Relaxed point defects in V5Si3 (I4/mcm)

Each is one defect in a periodic cell, named by the atoms that it adds and removes. Nearby atoms may have rearranged, and its site needn't be the most stable one. Unless it was free, the lattice is the bulk crystal's, which may come from another functional.

One interstitial S atom (SSi24V40), relaxed in r2SCAN with the lattice free:
65
Lattice="-0.0423 0.0423 -9.5671 0.0589 9.3285 4.742 9.3285 0.0589 -4.742" pbc="T T T"
V 8.612 2.223 -11.935
V 4.518 0.204 -10.836
V 5.384 2.586 -9.568
V 7.183 0.711 -9.546
Si 3.099 1.623 -9.458
Si 7.8 3.168 -9.524
V 6.731 5.388 -9.452
V 8.722 7.379 -9.452
Si 0.107 0.122 -8.383
Si 4.601 4.616 -8.383
V 5.276 6.731 -7.446
V 7.379 8.834 -7.446
Si 6.222 1.607 -7.184
Si 1.547 3.176 -7.218
V 6.755 4.045 -7.167
V 2.559 5.439 -7.193
V 2.131 0.753 -7.135
V 8.644 2.186 -7.108
V 3.969 2.592 -7.135
Si 7.78 6.33 -7.138
Si -0.009 0.079 -5.995
Si 4.643 4.732 -5.995
V 0.054 4.668 -5.944
V 9.33 4.78 -5.93
Si 6.196 7.914 -5.739
Si 3.138 1.585 -4.79
V 0.728 2.15 -4.791
V 5.363 2.644 -4.803
V 2.573 3.995 -4.791
V 6.714 5.475 -4.808
Si 1.614 6.251 -4.782
V 4.071 6.868 -4.804
V 8.636 7.396 -4.808
V 2.196 8.667 -4.826
V 7.315 0.786 -4.745
Si 7.784 3.238 -4.74
S 6.606 7.504 -3.743
V 4.815 9.295 -3.69
V 4.679 0.044 -3.611
Si 0.021 0.064 -3.581
V 0.006 4.716 -3.588
Si 4.658 4.702 -3.581
V 9.32 4.79 -3.516
V 2.128 0.757 -2.405
Si 6.23 1.629 -2.409
V 3.965 2.594 -2.405
Si 1.547 3.175 -2.401
V 6.808 4.045 -2.381
V 2.595 5.407 -2.366
V 0.737 7.296 -2.425
Si 3.174 7.83 -2.442
V 5.339 6.702 -2.197
V 7.408 8.771 -2.197
Si 7.85 6.26 -1.995
V 4.739 9.371 -1.252
Si 0.114 0.045 -1.174
Si 4.677 4.609 -1.174
Si 6.293 7.817 -0.057
V 2.137 8.688 -0.061
V 0.718 2.173 -0.023
V 2.55 4.004 -0.023
Si 1.544 6.267 0.002
V 3.996 6.736 -0.003
Si 3.152 7.821 2.333
V 0.737 7.243 2.361
